Relaxed crystal structures

MnFe5 (Cmmm), relaxed in r2SCAN:
{"group": "Cmmm", "cell": {"a": 4.122, "b": 8.636, "c": 4.143}, "sites": [["Fe", "2a", 0, 0, 0], ["Fe", "4i", 0, 0.3296, 0], ["Fe", "4j", 0, 0.1733, 0.5], ["Mn", "2c", 0.5, 0, 0.5]]}

Zr2Fe7 (C2/m), relaxed in r2SCAN:
{"group": "C2/m", "cell": {"a": 4.852, "b": 8.47, "c": 6.359, "beta": 105.22}, "sites": [["Zr", "4i", 0.4095, 0, 0.7403], ["Fe", "2a", 0, 0, 0], ["Fe", "4e", 0.25, 0.25, 0], ["Fe", "8j", 0.1186, 0.1666, 0.345]]}
